Relaxed structures from a DFT study of interstitial H in amorphous In-Ga oxide (In:Ga = 1:1)

They can include metastable forms and reference structures, such as a clean host or a free molecule. Learned potentials proposed many of the starting structures, and made any amorphous part.

A periodic cell (Ga36HIn36O108, charge +1), relaxed in r2SCAN:
181
Lattice="13.2129 0 0 0 13.2129 0 0 0 13.2129" pbc="T T T"
In 5.724 5.838 0
O 2.822 7.899 0.127
O 11.854 11.548 0.124
O 5.802 0.186 0.233
O 0.02 3.269 0.244
In 8.186 8.399 0.169
O 2.027 10.989 0.163
Ga 13.052 5.119 0.295
O 8.953 12.112 0.272
In 4.707 2.096 0.537
O 11.31 1.245 0.55
O 6.346 3.573 0.612
O 2.809 0.877 0.711
Ga 12.681 13.115 0.691
O 10.129 7.557 0.754
Ga 2.868 6.242 0.904
In 10.055 5.479 0.96
In 0.052 10.14 0.994
In 3.249 9.592 1.229
O 6.849 7.172 1.281
O 1.23 5.703 1.46
O 3.505 3.485 1.631
Ga 2.422 12.447 1.605
Ga 6.802 0.186 1.772
O 8.353 1.33 1.76
O 4.508 6.002 1.837
O 8.91 9.629 1.836
O 11.803 4.881 1.874
In 11.987 2.821 2.034
Ga 9.039 11.449 1.967
O 0.566 12.092 1.979
O 0.154 1.282 2.128
O 8.522 4.936 2.22
O 3.867 11.459 2.178
Ga 10.34 8.571 2.325
In 2.011 2.277 2.378
In 7.406 3.19 2.412
O 1.428 9.267 2.386
O 5.676 1.444 2.585
Ga 5.581 7.398 2.615
O 11.846 9.553 2.605
O 4.54 8.84 2.663
O 7.442 12.062 2.841
O 10.347 12.285 3.008
Ga 4.182 4.365 3.151
Ga 1.056 5.313 3.258
O 2.506 0.365 3.368
O 0.594 3.542 3.493
O 10.024 7.227 3.492
O 5.965 4.222 3.638
In 9.4 0.843 3.732
O 10.861 2.324 3.702
O 2.841 5.488 3.83
In 8.247 6.194 3.81
In 4.736 10.594 3.818
In 0.406 0.154 3.855
O 0.039 6.557 4.074
In 0.641 8.599 4.147
In 4.441 0.918 4.211
O 3.435 2.809 4.206
O 6.405 7.026 4.232
O 8.345 2.742 4.314
In 11.293 10.753 4.273
O 6.48 9.775 4.562
O 9.385 10.328 4.813
In 11.356 6.332 4.857
O 12.754 11.973 5.043
In 7.515 11.531 5.052
O 5.282 12.417 5.093
Ga 10.185 3.335 5.197
O 9.464 5.162 5.163
O 2.359 7.699 5.205
O 11.974 8.72 5.228
O 0.194 1.453 5.506
Ga 0.238 3.292 5.453
In 6.716 3.465 5.452
O 8.615 13.199 5.466
O 11.872 4.3 5.564
O 3.794 10.34 5.613
Ga 2.756 5.96 5.717
Ga 6.534 8.321 5.661
O 1.075 9.953 5.901
O 5.136 2.103 6.005
Ga 3.518 3.214 6.049
O 1.783 4.234 5.982
O 8.34 7.858 6.037
O 4.388 4.938 6.211
Ga 2.667 9.118 6.298
Ga 9.119 9.513 6.421
O 10.379 1.884 6.468
Ga 0.774 11.645 6.464
Ga 4.235 11.833 6.693
O 2.405 12.574 6.721
O 7.128 5.014 6.848
O 7.537 2.175 6.923
O 7.655 10.471 6.933
O 11.153 6.756 6.986
O 5.444 7.727 7.051
Ga 11.959 8.472 7.073
Ga 8.926 0.746 7.181
In 8.99 6.238 7.207
In 12.206 1.126 7.314
Ga 5.539 5.888 7.384
O 10.609 9.713 7.511
Ga 5.966 1.257 7.603
O 13.108 3.106 7.627
O 2.491 6.159 7.578
O 2.907 2.513 7.681
O 9.751 4.402 7.775
O 13.042 12.438 7.793
O 4.519 0.16 7.85
In 11.754 4.707 7.96
O 2.921 8.731 8.042
O 4.961 10.773 8.026
Ga 2.762 0.687 8.062
O 10.283 12.883 8.145
O 7.28 13.135 8.118
In 1.693 4.245 8.23
O 0.092 8.611 8.251
In 8.02 3.499 8.454
Ga 1.52 7.415 8.5
Ga 4.662 9.054 8.62
O 0.232 5.713 8.816
In 6.905 11.113 8.822
Ga 10.407 11.132 8.756
O 8.292 6.976 9.046
O 8.994 1.713 9.063
O 6.125 2.333 9.24
O 5.793 5.445 9.158
O 1.857 0.585 9.639
O 6.305 9.108 9.61
O 8.861 10.556 9.569
O 12.217 1.084 9.654
Ga 10.42 0.909 9.878
O 2.998 4.568 9.903
In 0.115 12.502 9.916
H 1.302 2.191 10.105
O 11.654 11.016 10.149
In 7.477 0.702 10.225
In 4.877 3.744 10.152
O 11.546 4.566 10.174
O 8.381 4.304 10.334
Ga 7.309 5.941 10.323
O 1.451 7.572 10.347
O 1.178 10.792 10.342
In 8.436 8.649 10.356
In 13.084 9.184 10.426
O 11.787 7.519 10.519
O 3.887 9.154 10.467
Ga 12.787 5.947 10.604
O 6.497 12.188 10.699
O 1.141 2.742 10.914
Ga 10.073 4.09 11.094
O 9.579 13.004 11.078
O 10.506 2.278 11.348
In 3.19 7.262 11.354
In 2.886 10.763 11.434
O 3.779 12.639 11.425
O 6.227 4.67 11.54
Ga 5.613 9.119 11.459
Ga 2.316 4.171 11.589
O 8.056 6.909 11.731
In 2.416 0.915 11.767
In 12.512 2.155 11.84
O 3.744 2.667 11.837
O 5.247 7.313 11.794
O 0.84 5.321 11.854
O 9.93 9.125 11.897
O 7.696 1.778 11.997
O 7.297 9.604 12.019
In 10.268 11.184 11.975
O 0.366 0.33 12.206
Ga 5.412 12.122 12.171
Ga 7.531 3.56 12.29
Ga 11.272 7.829 12.342
O 3.449 5.379 12.551
O 11.602 5.925 12.608
O 12.781 8.88 12.611
O 4.763 10.41 12.634
O 9.235 4.149 12.788
In 9.387 0.93 12.99

A periodic cell (Ga36HIn36O108, charge +1), relaxed in HSE06:
181
Lattice="13.2129 0 0 0 13.2129 0 0 0 13.2129" pbc="T T T"
O 11.865 11.563 0.127
O 5.807 0.211 0.23
O 13.21 3.264 0.249
O 2.809 7.888 0.188
In 8.189 8.407 0.156
O 2.03 10.964 0.205
Ga 13.06 5.108 0.303
O 8.974 12.094 0.276
In 4.695 2.095 0.543
O 11.299 1.243 0.566
O 6.348 3.527 0.62
O 2.812 0.871 0.721
O 10.108 7.546 0.748
Ga 12.688 13.128 0.693
In 10.064 5.469 0.929
Ga 2.881 6.202 0.901
In 0.025 10.155 1.018
O 6.84 7.181 1.228
In 3.183 9.563 1.317
O 1.243 5.678 1.463
O 3.499 3.476 1.641
Ga 2.423 12.446 1.617
Ga 6.79 0.189 1.778
O 8.344 1.319 1.77
O 4.53 5.986 1.807
O 8.887 9.614 1.836
O 11.785 4.86 1.859
In 11.984 2.815 2.038
Ga 9.017 11.435 1.97
O 0.566 12.111 1.976
O 0.154 1.291 2.144
O 8.527 4.922 2.185
O 3.825 11.424 2.227
Ga 10.318 8.56 2.322
In 2.013 2.271 2.383
In 7.404 3.186 2.413
O 1.37 9.272 2.428
O 5.661 1.43 2.594
Ga 5.596 7.389 2.579
O 11.793 9.577 2.584
O 4.555 8.829 2.676
O 7.416 12.044 2.828
O 10.31 12.278 3.02
Ga 4.191 4.346 3.154
Ga 1.077 5.312 3.265
O 2.504 0.378 3.376
O 0.61 3.546 3.488
O 10.045 7.217 3.497
O 5.968 4.201 3.646
In 9.396 0.847 3.721
O 10.851 2.318 3.696
O 2.863 5.486 3.828
In 8.29 6.158 3.783
In 4.757 10.582 3.833
In 0.417 0.162 3.857
O 0.052 6.55 4.081
In 4.442 0.919 4.215
O 3.445 2.802 4.211
O 6.471 7.022 4.167
In 0.657 8.585 4.2
O 8.346 2.749 4.305
In 11.29 10.757 4.257
O 6.487 9.778 4.595
O 9.399 10.327 4.822
In 11.371 6.323 4.859
In 7.538 11.527 5.044
O 12.799 11.933 4.994
O 5.268 12.42 5.085
Ga 10.201 3.327 5.196
O 9.479 5.156 5.155
O 2.384 7.695 5.209
O 11.994 8.729 5.232
Ga 0.242 3.295 5.439
O 8.606 13.21 5.447
O 0.171 1.458 5.497
In 6.73 3.45 5.451
O 11.877 4.295 5.547
Ga 6.548 8.274 5.623
O 3.795 10.344 5.614
Ga 2.765 5.954 5.721
O 1.098 9.928 5.943
O 5.148 2.113 6.006
Ga 3.524 3.213 6.046
O 1.784 4.232 5.965
O 8.349 7.87 6.057
O 4.377 4.935 6.235
Ga 2.702 9.104 6.31
Ga 9.114 9.525 6.431
Ga 0.783 11.633 6.446
O 10.381 1.877 6.476
Ga 4.233 11.844 6.681
O 2.403 12.565 6.724
O 7.141 4.99 6.846
O 7.545 2.166 6.922
O 7.699 10.543 6.94
O 11.165 6.754 6.973
O 5.462 7.687 6.989
Ga 11.959 8.475 7.075
Ga 8.925 0.726 7.175
In 8.998 6.245 7.202
In 12.212 1.147 7.311
Ga 5.562 5.881 7.38
O 10.608 9.704 7.513
Ga 5.965 1.265 7.606
O 2.87 2.497 7.643
O 13.098 3.125 7.624
O 2.436 6.152 7.565
O 4.512 0.175 7.828
O 9.767 4.42 7.761
O 13.036 12.447 7.751
In 11.76 4.721 7.974
O 2.944 8.696 8.049
O 4.962 10.801 8.025
Ga 2.756 0.685 8.057
O 7.276 13.152 8.124
In 1.686 4.24 8.209
O 10.257 12.861 8.154
O 0.085 8.595 8.265
In 8.056 3.486 8.423
Ga 1.503 7.4 8.519
Ga 4.613 9.132 8.694
In 6.907 11.131 8.817
Ga 10.39 11.114 8.763
O 0.23 5.697 8.851
O 8.305 6.991 9.033
O 9.004 1.708 9.072
O 6.124 2.336 9.241
O 5.806 5.445 9.159
O 1.851 0.577 9.632
O 12.216 1.058 9.621
O 6.268 9.141 9.623
O 8.842 10.532 9.557
Ga 10.425 0.877 9.872
O 3.006 4.496 9.864
In 0.12 12.49 9.859
H 1.278 2.185 10.109
O 11.656 11.01 10.135
In 7.473 0.732 10.215
In 4.897 3.752 10.155
O 11.506 4.595 10.17
O 8.373 4.298 10.289
Ga 7.334 5.931 10.288
O 1.459 7.588 10.358
In 8.413 8.653 10.361
In 13.094 9.191 10.436
O 1.168 10.809 10.384
O 11.808 7.533 10.541
O 3.849 9.216 10.505
Ga 12.762 5.938 10.63
O 6.493 12.229 10.684
O 1.136 2.723 10.923
Ga 10.047 4.05 11.059
O 9.614 12.986 11.095
O 10.536 2.266 11.334
In 3.161 7.334 11.406
O 3.761 12.671 11.442
Ga 5.605 9.165 11.48
In 2.872 10.808 11.489
Ga 2.322 4.178 11.555
O 6.239 4.664 11.554
O 8.008 6.926 11.701
In 2.404 0.94 11.771
O 0.835 5.296 11.848
O 5.201 7.372 11.806
In 12.515 2.148 11.859
O 3.736 2.678 11.85
O 9.929 9.129 11.898
O 7.746 1.781 11.987
O 7.302 9.605 12.016
In 10.299 11.176 11.987
O 0.372 0.355 12.231
Ga 5.411 12.163 12.155
Ga 7.522 3.546 12.324
Ga 11.282 7.848 12.351
O 3.442 5.405 12.513
O 11.636 5.955 12.625
O 12.773 8.913 12.624
O 4.781 10.465 12.625
O 9.227 4.175 12.747
In 9.396 0.895 12.994
In 5.724 5.887 13.161

A periodic cell (Ga36HIn36O108, charge +1), relaxed in r2SCAN:
181
Lattice="13.2129 0 0 0 13.2129 0 0 0 13.2129" pbc="T T T"
O 13.039 3.252 0.145
O 2.8 7.888 0.088
O 1.961 10.972 0.134
O 5.768 0.187 0.189
In 8.164 8.392 0.165
Ga 12.963 5.084 0.272
O 8.925 12.096 0.263
In 4.721 2.119 0.533
O 6.334 3.63 0.577
Ga 12.645 13.159 0.583
O 2.801 0.894 0.701
O 11.184 1.095 0.839
O 10.136 7.547 0.768
Ga 2.817 6.245 0.903
In 13.197 10.14 0.948
In 9.974 5.505 1.21
O 6.752 7.194 1.171
In 3.177 9.59 1.211
O 1.181 5.663 1.435
O 3.497 3.493 1.637
Ga 2.372 12.473 1.59
Ga 6.752 0.177 1.741
O 8.285 1.336 1.768
O 4.457 6.013 1.84
O 8.856 9.598 1.844
O 11.809 4.879 1.916
O 0.499 12.13 1.913
In 11.941 2.78 1.973
Ga 8.967 11.423 1.958
O 0.214 1.345 2.082
O 3.814 11.463 2.128
O 1.36 9.26 2.348
In 2.034 2.296 2.432
In 7.374 3.232 2.396
O 8.373 5.047 2.382
Ga 10.29 8.552 2.361
O 5.63 1.441 2.547
Ga 5.563 7.416 2.562
O 4.527 8.87 2.598
O 11.785 9.571 2.582
O 7.352 12.027 2.802
O 10.257 12.255 3.019
Ga 4.167 4.396 3.143
Ga 1.011 5.302 3.244
O 2.483 0.35 3.362
O 0.592 3.54 3.541
O 9.982 7.167 3.49
In 9.381 0.86 3.678
O 10.899 2.294 3.717
O 5.921 4.184 3.652
In 4.773 10.622 3.731
In 0.35 0.18 3.798
O 2.798 5.471 3.843
In 8.17 6.182 4.094
O 0.018 6.569 4.057
In 0.611 8.609 4.131
In 4.428 0.923 4.196
O 3.427 2.797 4.228
O 6.324 7.107 4.207
O 8.362 2.746 4.284
In 11.268 10.768 4.259
O 6.488 9.815 4.543
O 9.364 10.354 4.822
In 11.367 6.304 4.864
In 7.515 11.568 5.046
O 12.729 11.997 5.023
O 5.279 12.423 5.048
Ga 10.238 3.307 5.181
O 9.593 5.109 5.186
O 2.327 7.69 5.188
O 11.956 8.759 5.221
O 8.544 0.073 5.442
In 6.761 3.441 5.446
O 0.197 1.413 5.515
Ga 0.282 3.252 5.482
O 3.835 10.311 5.541
O 11.932 4.267 5.658
Ga 2.735 5.954 5.724
Ga 6.489 8.369 5.653
O 1.086 9.976 5.852
O 5.172 2.101 6.013
O 1.813 4.2 6.035
O 8.318 7.861 6
Ga 3.563 3.234 6.056
O 4.387 4.954 6.225
Ga 2.675 9.132 6.232
O 7.197 5.319 6.332
Ga 9.087 9.513 6.406
Ga 0.759 11.656 6.432
O 10.371 1.935 6.509
Ga 4.254 11.806 6.62
O 2.422 12.568 6.625
O 7.611 10.457 6.918
O 7.552 2.305 7.028
O 11.131 6.768 6.971
O 5.449 7.73 7.084
Ga 11.913 8.479 7.062
Ga 8.934 0.768 7.184
In 9.014 6.267 7.23
In 12.16 1.047 7.298
Ga 5.675 5.871 7.256
O 10.545 9.683 7.534
Ga 5.996 1.273 7.629
O 2.464 6.174 7.574
O 2.991 2.527 7.718
O 13.161 3.002 7.691
O 4.547 0.137 7.793
O 13.076 12.406 7.818
Ga 2.809 0.693 7.888
O 9.711 4.469 7.938
In 11.75 4.562 7.967
O 2.888 8.77 7.992
O 4.927 10.765 7.989
O 10.306 12.857 7.988
O 7.305 13.151 8.095
In 1.732 4.231 8.28
O 0.041 8.614 8.254
Ga 1.511 7.467 8.443
Ga 4.634 9.047 8.596
In 8.043 3.499 8.675
O 0.198 5.662 8.733
Ga 10.347 11.167 8.714
In 6.858 11.132 8.791
O 6.219 5.063 8.889
O 9.017 1.689 9.104
O 8.277 7.008 9.055
O 6.149 2.219 9.334
O 1.805 0.576 9.461
O 12.185 1.09 9.628
H 1.439 1.482 9.565
O 6.264 9.135 9.6
O 8.811 10.617 9.575
O 3.125 4.716 9.915
In 13.198 12.45 9.982
Ga 10.421 1.084 10.064
In 4.935 3.706 10.142
O 11.581 10.984 10.121
In 7.498 0.649 10.275
O 11.761 4.344 10.3
O 1.39 7.508 10.301
O 1.099 10.764 10.343
Ga 7.483 5.902 10.371
In 8.386 8.698 10.353
O 3.823 9.13 10.431
In 13.005 9.138 10.434
Ga 12.892 5.929 10.519
O 11.758 7.403 10.531
O 8.608 4.328 10.556
O 6.417 12.184 10.663
O 1.422 2.734 10.862
O 9.57 13.033 11.088
In 3.157 7.229 11.312
Ga 5.563 9.112 11.438
In 2.823 10.753 11.414
O 3.662 12.668 11.37
O 10.582 2.311 11.534
In 12.687 2.414 11.475
Ga 10.293 4.253 11.468
O 6.298 4.71 11.469
Ga 2.362 4.187 11.567
O 8.149 6.936 11.744
O 5.228 7.278 11.696
In 2.402 1.02 11.801
O 3.895 2.674 11.827
O 0.825 5.342 11.878
O 9.908 9.115 11.872
O 7.721 1.786 12.013
O 7.246 9.589 12.017
In 10.212 11.18 11.958
O 0.304 0.416 12.088
Ga 5.312 12.156 12.121
Ga 7.601 3.58 12.296
Ga 11.177 7.742 12.321
O 3.445 5.371 12.573
O 11.356 5.729 12.58
O 12.71 8.783 12.609
O 4.698 10.43 12.566
In 9.392 0.951 13.052
O 9.233 4.06 13.068
In 5.661 5.81 13.171
O 11.888 11.554 13.188

A periodic cell (Ga36HIn36O108, charge +1), relaxed in HSE06:
181
Lattice="13.2129 0 0 0 13.2129 0 0 0 13.2129" pbc="T T T"
O 11.862 11.577 0.014
O 12.972 3.262 0.115
O 5.775 0.223 0.214
O 2.763 7.871 0.199
In 8.165 8.397 0.154
O 1.986 10.962 0.197
Ga 13.034 5.09 0.298
O 8.936 12.074 0.263
In 4.718 2.124 0.552
O 6.361 3.559 0.64
Ga 12.637 13.179 0.579
O 2.809 0.895 0.744
O 11.172 1.123 0.792
O 10.087 7.542 0.752
Ga 2.867 6.178 0.898
In 10.07 5.467 0.959
In 13.186 10.19 0.985
O 6.828 7.17 1.227
In 3.119 9.557 1.325
O 1.24 5.613 1.46
Ga 2.382 12.471 1.623
O 3.506 3.495 1.65
Ga 6.758 0.18 1.764
O 8.305 1.307 1.777
O 4.518 5.99 1.814
O 8.844 9.593 1.84
O 11.789 4.855 1.9
O 0.501 12.174 1.906
In 11.917 2.783 1.956
Ga 8.967 11.414 1.957
O 0.205 1.382 2.099
O 8.535 4.931 2.22
O 3.772 11.42 2.215
Ga 10.289 8.556 2.323
In 2.041 2.303 2.449
In 7.414 3.19 2.418
O 1.312 9.304 2.419
O 11.75 9.599 2.548
O 5.64 1.428 2.587
Ga 5.588 7.395 2.571
O 4.549 8.84 2.638
O 7.355 12.013 2.805
O 10.253 12.24 3.02
Ga 4.205 4.379 3.151
Ga 1.073 5.319 3.274
O 2.48 0.375 3.386
O 0.628 3.565 3.538
O 10.039 7.217 3.512
In 9.401 0.838 3.679
O 10.882 2.289 3.704
O 5.978 4.203 3.655
In 0.347 0.205 3.792
O 2.863 5.492 3.844
In 8.283 6.162 3.82
In 4.784 10.593 3.781
O 0.044 6.564 4.077
In 4.431 0.917 4.211
O 3.459 2.811 4.217
O 6.453 7.024 4.164
In 0.643 8.6 4.197
In 11.271 10.754 4.246
O 8.367 2.741 4.299
O 6.49 9.773 4.582
In 11.372 6.287 4.844
O 9.381 10.313 4.819
In 7.545 11.528 5.029
O 12.778 11.959 4.956
O 5.278 12.416 5.054
Ga 10.216 3.3 5.173
O 9.497 5.13 5.169
O 2.366 7.698 5.205
O 11.989 8.782 5.218
O 8.613 0.004 5.43
Ga 0.273 3.289 5.442
In 6.756 3.445 5.448
O 0.188 1.449 5.493
O 11.892 4.276 5.596
Ga 6.526 8.275 5.62
O 3.827 10.317 5.572
Ga 2.755 5.963 5.737
O 1.107 9.951 5.917
O 5.164 2.123 6.003
Ga 3.551 3.251 6.044
O 1.803 4.229 5.998
O 8.33 7.85 6.049
O 4.383 4.964 6.255
Ga 2.704 9.117 6.283
Ga 9.085 9.509 6.42
Ga 0.766 11.654 6.398
O 10.385 1.892 6.495
Ga 4.256 11.815 6.629
O 2.416 12.562 6.624
O 7.177 4.995 6.828
O 7.567 2.179 6.925
O 11.169 6.762 6.938
O 7.676 10.538 6.931
O 5.462 7.681 7
Ga 11.94 8.485 7.052
Ga 8.926 0.727 7.165
In 9.024 6.256 7.216
In 12.211 1.127 7.282
Ga 5.601 5.878 7.388
O 10.57 9.685 7.512
Ga 5.982 1.27 7.599
O 2.915 2.514 7.643
O 13.142 3.079 7.649
O 2.386 6.161 7.569
O 13.045 12.439 7.743
O 4.528 0.158 7.772
Ga 2.789 0.699 7.87
O 9.795 4.467 7.875
In 11.792 4.666 7.943
O 2.925 8.712 8.027
O 4.935 10.799 8.013
O 10.253 12.852 8.146
O 7.283 13.152 8.109
In 1.706 4.232 8.262
O 0.056 8.597 8.257
In 8.062 3.494 8.444
Ga 1.495 7.434 8.508
Ga 4.58 9.141 8.706
Ga 10.338 11.099 8.744
In 6.876 11.14 8.804
O 0.187 5.656 8.869
O 8.308 6.992 9.042
O 9.007 1.71 9.076
O 5.881 5.39 9.148
O 6.141 2.33 9.231
O 1.798 0.579 9.438
O 12.199 1.064 9.582
H 1.481 1.49 9.624
O 6.233 9.155 9.63
O 8.798 10.531 9.556
Ga 10.403 0.852 9.883
O 3.069 4.591 9.864
In 0.011 12.447 9.889
O 11.606 10.981 10.112
In 7.471 0.73 10.22
In 4.921 3.737 10.184
O 8.427 4.278 10.327
O 11.651 4.347 10.319
Ga 7.376 5.904 10.303
O 1.437 7.595 10.344
In 8.366 8.653 10.362
In 13.059 9.163 10.428
O 1.126 10.811 10.361
O 11.776 7.478 10.531
O 3.804 9.224 10.503
Ga 12.747 5.899 10.649
O 6.414 12.263 10.645
O 1.375 2.69 10.908
Ga 10.069 3.949 11.124
O 9.544 12.948 11.06
O 10.544 2.153 11.398
In 3.13 7.331 11.412
O 3.649 12.732 11.407
In 12.629 2.357 11.491
Ga 2.329 4.19 11.527
Ga 5.567 9.196 11.485
In 2.821 10.829 11.484
O 6.274 4.678 11.561
O 7.995 6.926 11.712
O 5.165 7.403 11.829
In 2.374 1.049 11.863
O 3.888 2.676 11.855
O 0.845 5.324 11.862
O 9.9 9.108 11.882
O 7.74 1.779 11.995
O 7.273 9.606 12.023
In 10.234 11.155 11.972
O 0.298 0.42 12.116
Ga 5.325 12.23 12.11
Ga 11.252 7.831 12.344
Ga 7.529 3.544 12.35
O 3.446 5.396 12.515
O 11.613 5.957 12.637
O 12.741 8.909 12.6
O 4.734 10.525 12.578
O 9.247 4.125 12.801
In 9.396 0.88 12.991
In 5.712 5.896 13.15

A periodic cell (Ga36HIn36O108, charge +1), relaxed in r2SCAN:
181
Lattice="13.2129 0 0 0 13.2129 0 0 0 13.2129" pbc="T T T"
O 2.783 7.893 0.063
O 1.955 10.959 0.131
O 11.789 11.413 0.099
O 5.802 0.179 0.182
Ga 13.065 5.257 0.171
In 8.137 8.39 0.161
O 8.908 12.094 0.242
In 4.672 2.079 0.5
O 12.973 3.492 0.526
O 2.763 0.895 0.642
O 11.336 1.163 0.587
O 6.3 3.598 0.567
Ga 12.61 12.969 0.665
O 10.1 7.553 0.773
Ga 2.809 6.281 0.926
In 13.208 10.042 0.972
O 6.681 7.244 1.155
In 3.199 9.597 1.181
In 9.903 5.522 1.303
O 1.119 5.803 1.468
Ga 2.375 12.464 1.526
O 3.468 3.481 1.629
Ga 6.75 0.199 1.741
O 8.292 1.362 1.753
O 4.438 6.007 1.842
O 8.811 9.612 1.836
Ga 8.986 11.423 1.937
O 0.513 12.085 1.95
O 0.148 1.34 2.148
O 3.822 11.473 2.112
In 12.004 2.93 2.3
O 1.377 9.203 2.346
In 2.01 2.262 2.395
In 7.322 3.242 2.407
O 8.214 5.113 2.378
Ga 10.239 8.575 2.37
O 5.615 1.448 2.54
O 11.491 4.973 2.488
Ga 5.524 7.428 2.584
O 4.451 8.856 2.632
O 11.759 9.548 2.577
O 7.429 12.112 2.825
O 10.295 12.268 2.964
Ga 4.14 4.36 3.153
O 2.494 0.345 3.334
Ga 1.037 5.345 3.287
O 0.601 3.57 3.548
O 9.855 7.229 3.516
In 9.278 0.784 3.687
O 5.884 4.178 3.676
In 4.721 10.622 3.747
In 0.391 0.161 3.832
O 10.827 2.164 3.777
O 2.812 5.478 3.845
In 8.066 6.201 4.141
In 4.42 0.924 4.203
O 3.4 2.786 4.239
O 0.051 6.58 4.162
In 0.621 8.623 4.159
O 8.297 2.702 4.279
O 6.228 7.137 4.251
In 11.274 10.785 4.258
O 6.503 9.818 4.431
In 11.305 6.043 4.503
O 9.358 10.431 4.867
O 12.749 11.993 5.025
O 9.51 5.037 5.142
In 7.461 11.554 5.051
O 5.249 12.422 5.058
Ga 10.128 3.229 5.189
O 2.355 7.672 5.215
O 11.997 8.936 5.21
O 8.441 0.072 5.456
O 0.197 1.406 5.544
Ga 0.283 3.234 5.543
In 6.734 3.447 5.474
O 11.881 4.19 5.539
O 4.007 10.244 5.64
Ga 2.771 5.943 5.747
Ga 6.45 8.464 5.678
O 1.221 10.026 5.756
O 5.172 2.091 6.021
O 1.812 4.215 6.033
O 8.276 7.861 5.964
Ga 3.553 3.194 6.081
O 4.397 4.921 6.235
Ga 2.74 9.123 6.223
O 7.168 5.339 6.33
Ga 9.057 9.504 6.396
Ga 0.798 11.65 6.42
O 10.327 1.91 6.531
Ga 4.251 11.833 6.683
O 2.446 12.571 6.671
O 11.131 6.723 6.77
O 7.481 10.331 6.894
Ga 11.88 8.437 6.973
O 7.554 2.314 7.052
O 5.417 7.758 7.099
Ga 8.931 0.718 7.187
In 8.998 6.281 7.183
In 12.129 1.018 7.307
Ga 5.652 5.897 7.263
O 13.096 3.108 7.641
O 2.538 6.169 7.609
O 10.48 9.569 7.572
Ga 6.003 1.282 7.657
O 2.953 2.499 7.727
In 11.755 4.769 7.69
O 4.553 0.17 7.835
O 13.062 12.354 7.78
O 10.29 12.745 7.816
O 9.727 4.5 7.906
O 2.865 8.804 8
Ga 2.777 0.655 8.064
O 4.885 10.808 8.097
O 7.317 13.142 8.117
O -0.001 8.58 8.198
In 1.719 4.209 8.262
Ga 1.517 7.488 8.371
O 0.212 5.71 8.64
Ga 4.624 9.051 8.605
In 8.116 3.481 8.689
Ga 10.371 11.141 8.674
In 6.851 11.124 8.809
O 6.188 5.098 8.905
O 8.287 7.011 9.035
O 9.075 1.662 9.126
O 6.204 2.231 9.361
O 12.186 1.055 9.521
O 1.885 0.403 9.607
O 6.262 9.118 9.606
O 8.823 10.645 9.579
O 3.047 4.603 9.942
In 0.088 12.494 9.903
Ga 10.516 1.216 10.127
In 4.941 3.706 10.128
H 12.076 3.797 10.114
O 11.591 10.996 10.1
O 11.641 4.661 10.183
In 7.553 0.643 10.286
O 1.36 7.496 10.252
In 8.395 8.702 10.334
Ga 7.465 5.912 10.353
Ga 13.053 6.139 10.413
O 3.808 9.094 10.44
In 12.933 9.197 10.393
O 1.087 10.726 10.357
O 11.734 7.429 10.546
O 8.63 4.356 10.565
O 6.5 12.169 10.706
O 9.693 13.134 11.148
O 1.243 2.716 11.346
In 3.131 7.208 11.305
Ga 5.557 9.066 11.438
In 2.827 10.756 11.394
O 3.742 12.614 11.44
O 10.78 2.539 11.458
Ga 10.279 4.374 11.54
O 6.303 4.709 11.475
In 2.41 0.964 11.619
Ga 2.377 4.11 11.633
O 8.164 6.938 11.726
O 5.211 7.232 11.677
O 3.918 2.652 11.772
O 0.822 5.388 11.81
O 9.909 9.131 11.861
In 10.214 11.199 11.916
O 7.814 1.81 12.003
O 7.24 9.579 11.999
O 0.317 0.204 12.197
In 12.669 2.122 12.22
Ga 5.373 12.095 12.152
Ga 7.592 3.587 12.311
Ga 11.159 7.774 12.346
O 3.398 5.362 12.598
O 12.741 8.718 12.611
O 4.709 10.372 12.589
O 11.357 5.722 12.709
In 9.388 0.927 13.108
O 9.21 4.105 13.102
In 5.641 5.793 13.186
